Relaxed structures: Pm-3m LaPd3(111) on Fm-3m Ag(111)

3 cells of LaPd3(111) on 13 of Ag(111), with [11-2] along [3-41]; the film is strained by +1.6% and +1.6% in the plane and −1.3% along its normal. The learned potential PET-MAD placed the film on the substrate, for up to three pairs of terminations. DFT then relaxed up to 6 Å on each side of the interface, with the rest of the substrate held and the rest of the film rigid, and the same atoms of each slab alone.

The interface (65 Ag, 15 La and 45 Pd atoms), relaxed in r2SCAN+rVV10:
125
Lattice="-2.8869 10.0004 0 -7.2172 -7.5003 0 0 0 34.56" pbc="T T F"
Ag -7.216 -5.835 6.509
Ag -5.772 -3.334 6.509
Ag -7.216 -0.834 6.509
Ag -4.329 -0.834 6.509
Ag -1.442 -0.834 6.509
Ag -8.659 1.666 6.509
Ag -5.772 1.666 6.509
Ag -2.886 1.666 6.509
Ag -7.216 4.166 6.509
Ag -4.329 4.166 6.509
Ag -1.442 4.166 6.509
Ag -5.772 6.666 6.509
Ag -2.886 6.666 6.509
Ag -5.773 -5.004 8.868
Ag -7.216 -2.504 8.868
Ag -4.329 -2.504 8.868
Ag -8.659 -0.004 8.868
Ag -5.773 -0.004 8.868
Ag -2.886 -0.004 8.868
Ag -7.216 2.496 8.868
Ag -4.329 2.496 8.868
Ag -1.442 2.496 8.868
Ag -5.773 4.996 8.868
Ag -2.886 4.996 8.868
Ag -4.329 7.497 8.868
Ag -2.886 9.997 8.868
Ag -7.217 -4.167 11.218
Ag -4.33 -4.167 11.218
Ag -8.661 -1.667 11.218
Ag -5.774 -1.667 11.218
Ag -2.887 -1.667 11.218
Ag -7.217 0.833 11.218
Ag -4.33 0.833 11.218
Ag -1.443 0.833 11.218
Ag -8.661 3.334 11.218
Ag -5.774 3.334 11.218
Ag -2.887 3.334 11.218
Ag -4.33 5.834 11.218
Ag -2.887 8.334 11.218
Ag -2.915 1.652 13.537
Ag -7.204 4.235 13.521
Ag -2.841 6.636 13.536
Ag -7.167 -5.846 13.613
Ag -5.768 -3.326 13.577
Ag -7.222 -0.827 13.584
Ag -4.329 -0.821 13.578
Ag -1.449 -0.79 13.618
Ag -8.703 1.637 13.592
Ag -5.798 1.67 13.551
Ag -1.42 4.131 13.577
Ag -4.322 4.164 13.568
Ag -5.743 6.706 13.563
Ag -7.289 2.646 15.758
Ag -4.151 7.462 15.833
Ag -7.182 -2.489 15.924
Ag -4.3 -2.481 15.905
Ag -5.809 0.003 15.933
Ag -1.513 2.357 15.852
Ag -4.404 2.464 15.907
Ag -2.828 4.904 15.917
Ag -5.721 5.059 15.904
Ag -7.207 -7.486 16.085
Ag -5.755 -4.907 16.082
Ag -8.61 -0.018 16.107
Ag -2.936 -0.041 16.053
Pd -5.365 -3.118 18.396
Pd -7.344 -1.088 18.401
Pd -4.595 -0.326 18.411
Pd -1.607 0.629 18.406
Pd -6.059 -6.207 18.462
La -6.713 1.804 18.55
Pd -3.823 2.814 18.501
Pd -5.978 4.69 18.539
Pd -3.252 5.627 18.477
Pd -2.488 8.54 18.455
La -8.186 -3.954 18.564
La -2.473 -2.327 18.569
Pd -7.701 -5.673 20.837
La -4.83 -4.838 20.813
Pd -6.973 -2.73 20.842
Pd -4.122 -1.909 20.846
Pd -1.211 -1.058 20.837
La -9.145 -0.657 20.807
Pd -6.251 0.153 20.835
La -3.365 1.009 20.799
Pd -8.431 2.24 20.841
Pd -5.539 3.073 20.868
Pd -2.652 3.94 20.863
Pd -4.831 6.007 20.868
La -7.229 -7.327 23.214
Pd -6.506 -4.41 23.215
Pd -3.619 -3.576 23.213
Pd -8.672 -2.329 23.213
La -5.785 -1.493 23.214
Pd -2.898 -0.662 23.213
Pd -7.949 0.591 23.213
Pd -5.063 1.424 23.215
Pd -2.175 2.258 23.213
Pd -7.228 3.505 23.213
La -4.342 4.34 23.214
Pd -3.619 7.257 23.215
Pd -5.991 -6.035 25.591
La -8.193 -3.991 25.59
Pd -5.291 -3.203 25.591
La -2.42 -2.324 25.59
Pd -7.514 -1.065 25.592
Pd -4.548 -0.202 25.591
Pd -1.74 0.602 25.592
Pd -9.621 0.964 25.591
La -6.75 1.843 25.59
Pd -3.847 2.631 25.591
Pd -6.07 4.769 25.592
Pd -3.104 5.632 25.591
Pd -7.701 -5.684 27.869
Pd -6.965 -2.717 27.873
Pd -4.139 -1.893 27.871
Pd -1.191 -1.05 27.873
Pd -6.258 0.15 27.869
Pd -8.469 2.274 27.871
Pd -5.521 3.117 27.873
Pd -2.695 3.941 27.871
Pd -4.814 5.984 27.869
La -4.823 -4.816 28.061
La -9.153 -0.649 28.061
La -3.38 1.017 28.061

The strained slab of Pm-3m LaPd3(111) alone (15 La and 45 Pd atoms), relaxed in r2SCAN+rVV10:
60
Lattice="-2.8869 10.0004 0 -7.2172 -7.5003 0 0 0 23.04" pbc="T T F"
La -8.174 -3.997 6.646
La -2.4 -2.331 6.646
La -6.731 1.836 6.645
Pd -6.058 -6.125 6.885
Pd -5.312 -3.106 6.885
Pd -7.427 -1.089 6.88
Pd -4.615 -0.292 6.884
Pd -1.653 0.577 6.88
Pd -9.642 1.062 6.885
Pd -3.869 2.728 6.885
Pd -5.983 4.744 6.879
Pd -3.172 5.542 6.884
Pd -7.725 -5.625 9.149
Pd -4.056 -1.924 9.149
Pd -1.245 -1.105 9.15
Pd -6.281 0.208 9.149
Pd -8.386 2.243 9.15
Pd -5.575 3.062 9.15
Pd -2.612 3.91 9.149
Pd -4.838 6.042 9.149
La -4.828 -4.828 9.154
Pd -7.019 -2.771 9.15
La -9.158 -0.661 9.153
La -3.384 1.006 9.153
La -7.228 -7.331 11.524
Pd -6.505 -4.414 11.525
Pd -3.618 -3.58 11.524
Pd -8.671 -2.332 11.523
La -5.785 -1.497 11.524
Pd -2.897 -0.666 11.523
Pd -7.948 0.587 11.524
Pd -5.062 1.42 11.525
Pd -2.175 2.254 11.524
Pd -7.228 3.501 11.523
La -4.341 4.337 11.524
Pd -3.618 7.254 11.525
Pd -5.991 -6.039 13.901
La -8.193 -3.994 13.901
Pd -5.29 -3.207 13.901
La -2.419 -2.328 13.901
Pd -7.513 -1.068 13.902
Pd -4.547 -0.205 13.901
Pd -1.74 0.599 13.902
Pd -9.621 0.96 13.901
La -6.749 1.839 13.901
Pd -3.847 2.627 13.901
Pd -6.07 4.766 13.902
Pd -3.104 5.628 13.901
Pd -7.701 -5.687 16.179
Pd -6.964 -2.72 16.183
Pd -4.138 -1.896 16.181
Pd -1.19 -1.054 16.183
Pd -6.257 0.147 16.179
Pd -8.468 2.271 16.181
Pd -5.521 3.113 16.183
Pd -2.694 3.937 16.181
Pd -4.814 5.98 16.179
La -4.823 -4.82 16.372
La -9.153 -0.653 16.372
La -3.379 1.014 16.372
